Relaxed surfaces of AuCoO2 (P63/mmc)

Miller indices refer to the conventional cell with roughly a = 2.9 Å, c = 24.3 Å. A slab's termination, or an adsorbate's site, needn't be the most stable one. Unless it was free, the lattice is the bulk crystal's, which may come from another functional.

A (10-10) slab (20 Au, 20 Co and 40 O atoms), relaxed in r2SCAN:
80
Lattice="2.8829 0 0 0 24.3379 0 0 0 27.5356" pbc="T T F"
Au 1.441 6.084 7.148
O 1.441 4.043 7.23
O 1.441 8.126 7.23
Co 0 3.167 8.016
Co 0 9.002 8.016
Au 1.441 0.019 8.738
Au 1.441 12.15 8.738
O 1.441 2.1 8.753
O 1.441 10.069 8.753
O 1.441 14.194 8.857
O 1.441 22.312 8.857
Au 0 6.084 9.641
Co 0 15.081 9.631
Co 0 21.426 9.631
O 0 3.965 9.674
O 0 8.204 9.674
Au 1.441 18.253 10.326
O 1.441 16.16 10.359
O 1.441 20.347 10.359
Co 1.441 3.014 10.47
Co 1.441 9.155 10.47
O 0 2.084 11.31
O 0 10.085 11.31
Au 0 12.175 11.27
O 0 14.284 11.286
O 0 22.223 11.286
Au 0 24.332 11.27
O 1.441 3.981 12.125
Au 1.441 6.084 12.128
O 1.441 8.188 12.125
Co 1.441 15.242 12.078
Co 1.441 21.265 12.078
O 0 16.178 12.908
Au 0 18.253 12.894
O 0 20.328 12.908
Co 0 3.046 12.964
Co 0 9.122 12.964
O 1.441 14.28 13.733
O 1.441 22.227 13.733
Au 1.441 0 13.768
O 1.441 2.111 13.803
O 1.441 10.058 13.803
Au 1.441 12.169 13.768
O 0 4.009 14.627
Au 0 6.084 14.642
O 0 8.159 14.627
Co 0 15.215 14.572
Co 0 21.291 14.572
O 1.441 16.15 15.41
Au 1.441 18.253 15.408
O 1.441 20.357 15.41
Co 1.441 3.073 15.457
Co 1.441 9.096 15.457
O 0 2.115 16.249
O 0 10.054 16.249
O 0 14.253 16.225
O 0 22.254 16.225
Au 0 0.006 16.265
Au 0 12.163 16.265
Co 1.441 15.183 17.066
Co 1.441 21.324 17.066
O 1.441 3.991 17.177
Au 1.441 6.084 17.21
O 1.441 8.178 17.177
Co 0 2.912 17.905
Co 0 9.257 17.905
O 0 16.134 17.862
Au 0 18.253 17.895
O 0 20.373 17.862
O 1.441 2.026 18.679
O 1.441 10.143 18.679
Au 1.441 12.188 18.797
O 1.441 14.269 18.782
O 1.441 22.237 18.782
Au 1.441 24.319 18.797
Co 0 15.336 19.519
Co 0 21.171 19.519
O 1.441 16.211 20.306
O 1.441 20.295 20.306
Au 1.441 18.253 20.388

A (20-21) slab (36 Au, 36 Co and 72 O atoms), relaxed in r2SCAN with the first 70 atoms held:
144
Lattice="2.8829 0 0 1.4415 48.7397 0 0 0 28.1415" pbc="T T F"
Co 2.883 39.327 11.425
O 2.883 9.804 11.577
Co 1.441 27.131 11.633
Au 2.883 11.897 11.685
Co 2.883 45.403 11.737
O 2.883 13.99 11.792
Co 1.441 33.207 11.944
O 1.441 3.685 12.097
Au 1.441 5.778 12.204
O 2.883 21.957 12.201
O 1.441 7.871 12.312
Au 2.883 24.05 12.308
O 1.441 40.229 12.305
O 2.883 26.143 12.415
Au 1.441 42.322 12.412
O 1.441 44.415 12.519
Co 1.441 14.893 12.672
O 2.883 34.11 12.824
Co 2.883 2.697 12.879
Au 2.883 36.203 12.931
Co 1.441 20.969 12.983
O 2.883 38.296 13.039
Co 2.883 8.774 13.191
O 1.441 27.991 13.344
O 2.883 46.263 13.447
Au 1.441 30.084 13.451
O 2.883 15.795 13.551
O 1.441 32.177 13.558
Au 2.883 48.356 13.555
O 1.441 1.71 13.662
Au 2.883 17.888 13.659
O 2.883 19.981 13.766
Co 1.441 39.199 13.918
O 1.441 9.676 14.071
Co 2.883 27.003 14.126
Au 1.441 11.769 14.178
Co 1.441 45.275 14.23
O 1.441 13.863 14.285
Co 2.883 33.08 14.438
O 2.883 3.557 14.59
Au 2.883 5.65 14.698
O 1.441 21.829 14.694
O 2.883 7.743 14.805
Au 1.441 23.922 14.801
O 2.883 40.101 14.798
O 1.441 26.015 14.909
Au 2.883 42.194 14.905
O 2.883 44.287 15.013
Co 2.883 14.765 15.165
O 1.441 33.982 15.317
Co 1.441 2.569 15.373
Au 1.441 36.075 15.425
Co 2.883 20.841 15.477
O 1.441 38.168 15.532
Co 1.441 8.646 15.685
O 2.883 27.863 15.837
Au 2.883 29.956 15.944
O 1.441 46.135 15.941
O 1.441 15.668 16.045
Au 1.441 48.228 16.048
O 2.883 32.049 16.052
O 2.883 1.582 16.156
Au 1.441 17.76 16.152
O 1.441 19.853 16.259
Co 2.883 39.071 16.412
O 2.883 9.548 16.564
Co 1.441 26.875 16.62
Au 2.883 11.641 16.672
Co 2.883 45.147 16.723
O 2.883 13.735 16.779
O 1.441 3.996 7.201
Au 1.441 6.038 7.224
O 1.441 8.074 7.409
Co 2.883 3.08 7.943
Co 2.883 8.907 8.242
O 1.441 28.329 8.452
Au 1.441 30.379 8.472
Au 2.883 48.633 8.529
O 1.441 1.98 8.627
O 2.883 46.609 8.567
O 1.441 32.417 8.659
O 1.441 9.933 9.037
Au 1.441 12.017 9.145
Co 2.883 27.409 9.19
Co 1.441 45.693 9.347
O 1.441 14.055 9.376
Co 2.883 33.249 9.499
O 2.883 3.797 9.638
Au 2.883 5.908 9.716
O 1.441 22.156 9.793
Au 1.441 24.212 9.771
O 2.883 8.017 9.852
O 1.441 26.301 9.872
Au 2.883 41.576 9.991
O 2.883 44.637 10.01
Co 2.883 14.895 10.203
O 1.441 34.271 10.305
Co 1.441 2.808 10.386
Au 1.441 36.401 10.426
Co 2.883 21.23 10.524
O 1.441 38.447 10.591
Co 1.441 8.922 10.698
O 2.883 28.118 10.888
O 1.441 15.923 11.007
Au 2.883 30.222 10.959
O 1.441 46.422 11.021
Au 1.441 18.023 11.094
O 2.883 32.323 11.089
Au 1.441 48.503 11.063
O 2.883 1.839 11.174
O 1.441 20.122 11.218
Co 1.441 33.065 16.892
O 1.441 3.419 17.138
O 2.883 21.73 17.22
Au 1.441 5.514 17.261
O 1.441 7.613 17.344
Au 2.883 23.863 17.34
O 1.441 39.964 17.263
O 2.883 25.946 17.371
Au 1.441 42.065 17.388
O 1.441 44.168 17.475
Co 1.441 14.633 17.662
O 2.883 33.901 17.724
Co 2.883 2.311 17.831
Co 1.441 20.625 17.921
Au 2.883 35.949 17.96
O 2.883 38.04 18.072
Co 2.883 8.637 18.152
O 2.883 15.555 18.533
O 2.883 45.989 18.485
O 1.441 1.388 18.565
Au 2.883 48.074 18.587
Au 2.883 17.659 18.697
O 2.883 19.708 18.661
Co 1.441 39.064 18.869
O 1.441 9.471 18.984
Au 1.441 11.51 19.187
Co 1.441 44.888 19.169
O 1.441 13.576 19.259
O 2.883 39.896 19.705
Au 2.883 41.93 19.888
O 2.883 43.974 19.913
Co 2.883 14.597 20.12
O 1.441 15.298 20.925

A (21-30) slab (44 Au, 44 Co and 88 O atoms), relaxed in r2SCAN:
176
Lattice="7.6275 0 0 0 24.3379 0 0 0 24.9148" pbc="T T F"
O 1.711 4.029 7.227
Au 1.708 6.084 7.16
O 1.711 8.139 7.227
Co 3.243 3.023 7.606
Co 3.243 9.146 7.606
Au 4.883 0.023 7.763
O 4.804 2.066 7.775
O 4.804 10.103 7.775
Au 4.883 12.146 7.763
O 4.934 14.202 7.828
O 4.934 22.305 7.828
O 6.611 4.044 8.121
Au 6.577 6.084 8.087
O 6.611 8.125 8.121
Co 6.471 15.206 8.197
Co 6.471 21.3 8.197
Co 0.566 3.187 8.443
Co 0.566 8.982 8.443
O 0.389 16.194 8.365
Au 0.413 18.253 8.358
O 0.389 20.312 8.365
Au 2.162 12.188 8.647
Au 2.162 24.318 8.647
O 2.139 2.08 8.713
O 2.139 10.089 8.713
O 2.2 14.22 8.711
O 2.2 22.286 8.711
O 3.85 3.974 9.038
Au 3.874 6.084 8.969
O 3.85 8.195 9.038
Co 3.791 15.062 9.034
Co 3.791 21.444 9.034
Au 5.37 18.253 9.246
Co 5.483 3.044 9.287
Co 5.483 9.125 9.287
O 5.361 16.147 9.298
O 5.361 20.36 9.298
Au 7.099 0.024 9.556
O 7.102 2.116 9.618
O 7.102 10.053 9.618
Au 7.099 12.145 9.556
O 7.079 14.258 9.631
O 7.079 22.248 9.631
Co 1.073 15.22 9.875
Co 1.073 21.287 9.875
O 1.134 3.982 10.008
Au 1.135 6.084 9.978
O 1.134 8.187 10.008
Au 2.693 18.253 10.141
O 2.695 16.158 10.198
O 2.695 20.348 10.198
Co 2.751 3.024 10.304
Co 2.751 9.145 10.304
Au 4.365 0.016 10.584
O 4.389 2.097 10.595
O 4.389 10.072 10.595
Au 4.365 12.153 10.584
O 4.347 14.258 10.598
O 4.347 22.249 10.598
O 6.02 3.987 10.899
Au 6.024 6.084 10.905
O 6.02 8.182 10.899
Co 5.972 15.217 10.891
Co 5.972 21.289 10.891
Co 0.019 3.038 11.219
Co 0.019 9.131 11.219
O 7.602 16.166 11.177
Au 7.601 18.253 11.183
O 7.602 20.341 11.177
O 1.658 2.089 11.548
O 1.658 10.08 11.548
Au 1.634 12.182 11.505
O 1.612 14.276 11.481
O 1.612 22.231 11.481
Au 1.634 24.325 11.505
Co 3.238 15.219 11.803
Co 3.238 21.288 11.803
O 3.298 3.988 11.852
Au 3.303 6.084 11.855
O 3.298 8.181 11.852
O 4.877 16.161 12.126
Au 4.872 18.253 12.108
O 4.877 20.346 12.126
Co 4.929 3.046 12.165
Co 4.929 9.122 12.165
O 6.521 14.268 12.442
O 6.521 22.239 12.442
Au 6.538 0 12.457
O 6.555 2.099 12.473
O 6.555 10.07 12.473
Au 6.538 12.169 12.457
O 0.571 3.992 12.789
Au 0.576 6.084 12.807
O 0.571 8.177 12.789
Co 0.519 15.215 12.75
Co 0.519 21.291 12.75
Co 2.211 3.05 13.111
Co 2.211 9.119 13.111
O 2.15 16.157 13.062
Au 2.146 18.253 13.059
O 2.15 20.35 13.062
Au 3.814 0.013 13.41
O 3.836 2.107 13.434
O 3.836 10.062 13.434
Au 3.814 12.156 13.41
O 3.79 14.258 13.366
O 3.79 22.249 13.366
O 5.473 3.997 13.737
Au 5.475 6.084 13.731
O 5.473 8.172 13.737
Co 5.429 15.207 13.695
Co 5.429 21.3 13.695
Co 7.104 3.049 14.024
Co 7.104 9.12 14.024
O 7.055 16.156 14.016
Au 7.052 18.253 14.01
O 7.055 20.351 14.016
O 1.101 2.089 14.316
O 1.101 10.08 14.316
Au 1.083 12.185 14.331
O 1.059 14.266 14.32
O 1.059 22.241 14.32
Au 1.083 24.322 14.331
Co 2.697 15.193 14.611
Co 2.697 21.314 14.611
O 2.753 3.989 14.717
O 2.753 8.18 14.717
Au 2.755 6.084 14.774
O 4.314 16.15 14.907
Au 4.313 18.253 14.937
O 4.314 20.356 14.907
Co 4.375 3.051 15.04
Co 4.375 9.118 15.04
O 5.996 2.089 15.283
O 5.996 10.08 15.283
O 5.973 14.285 15.297
O 5.973 22.221 15.297
Au 5.977 12.193 15.358
Au 5.977 24.314 15.358
O 0.087 3.978 15.617
O 0.087 8.191 15.617
Co 7.593 15.212 15.628
Co 7.593 21.294 15.628
Au 0.078 6.084 15.669
Co 1.657 2.893 15.88
Co 1.657 9.276 15.88
O 1.598 16.143 15.876
Au 1.574 18.253 15.946
O 1.598 20.363 15.876
O 3.248 2.051 16.204
O 3.248 10.117 16.204
O 3.31 14.249 16.202
O 3.31 22.257 16.202
Au 3.286 0.019 16.268
Au 3.286 12.149 16.268
O 5.06 4.026 16.55
O 5.06 8.143 16.55
Co 4.882 15.355 16.472
Co 4.882 21.151 16.472
Au 5.035 6.084 16.556
Co 6.605 3.037 16.717
Co 6.605 9.131 16.717
O 6.465 16.213 16.793
Au 6.499 18.253 16.828
O 6.465 20.294 16.793
O 0.514 2.033 17.087
O 0.514 10.136 17.087
O 0.645 14.235 17.14
O 0.645 22.272 17.14
Au 0.565 12.192 17.152
Au 0.565 24.315 17.152
Co 2.206 15.192 17.309
Co 2.206 21.315 17.309
O 3.738 16.198 17.688
O 3.738 20.308 17.688
Au 3.74 18.253 17.754

A (10-11) slab (20 Au, 20 Co and 40 O atoms), relaxed in r2SCAN with the first 41 atoms held:
80
Lattice="2.8829 0 0 1.4415 24.4656 0 0 0 28.7079" pbc="T T F"
Co 2.883 20.845 11.36
O 1.441 15.649 11.663
O 2.883 9.511 11.87
Au 1.441 17.733 11.877
O 1.441 3.373 12.077
Au 2.883 11.596 12.084
O 1.441 19.818 12.091
Au 1.441 5.458 12.291
O 2.883 13.681 12.298
O 1.441 7.543 12.505
Co 2.883 2.347 12.809
O 2.883 21.616 13.112
Co 1.441 14.537 13.223
Au 2.883 23.701 13.326
Co 2.883 8.4 13.429
O 1.441 1.321 13.54
Co 1.441 20.59 13.843
O 2.883 15.394 14.147
O 1.441 9.256 14.354
Au 2.883 17.479 14.361
O 2.883 3.119 14.561
Au 1.441 11.341 14.568
O 2.883 19.563 14.575
Au 2.883 5.203 14.775
O 1.441 13.426 14.782
O 2.883 7.288 14.989
Co 1.441 2.092 15.292
O 1.441 21.361 15.596
Co 2.883 14.282 15.706
Au 1.441 23.446 15.81
Co 1.441 8.145 15.913
O 2.883 1.066 16.024
Co 2.883 20.335 16.327
O 1.441 15.139 16.631
O 2.883 9.001 16.838
Au 1.441 17.224 16.845
O 1.441 2.864 17.045
Au 2.883 11.086 17.051
O 1.441 19.309 17.058
Au 1.441 4.949 17.258
O 2.883 13.171 17.265
O 1.441 3.974 7.215
Au 1.441 6.017 7.341
O 1.441 8.043 7.626
Co 2.883 3.014 7.901
O 2.883 22.23 8.261
Au 2.883 24.256 8.321
O 1.441 1.873 8.518
Co 2.883 8.834 8.503
Co 1.441 21.271 8.989
O 1.441 9.816 9.357
Au 2.883 17.116 9.426
O 2.883 3.628 9.634
Au 1.441 11.921 9.583
O 2.883 20.178 9.592
Au 2.883 5.737 9.817
O 1.441 13.945 9.857
O 2.883 7.839 10.048
Co 1.441 2.596 10.323
Co 2.883 14.769 10.735
O 1.441 21.903 10.701
Au 1.441 23.981 10.845
Co 1.441 8.69 10.948
O 2.883 1.583 11.057
O 1.441 7.03 17.508
Co 2.883 1.731 17.719
O 2.883 21.099 18.131
Co 1.441 14.019 18.191
Au 2.883 23.183 18.336
O 1.441 0.777 18.413
Co 2.883 8.006 18.374
Co 1.441 19.966 18.767
O 2.883 14.89 19.114
O 1.441 8.792 19.25
Au 2.883 16.973 19.385
O 2.883 19.016 19.46
Au 1.441 10.817 19.557
O 1.441 12.875 19.733
Co 2.883 13.847 20.646
O 1.441 14.499 21.489
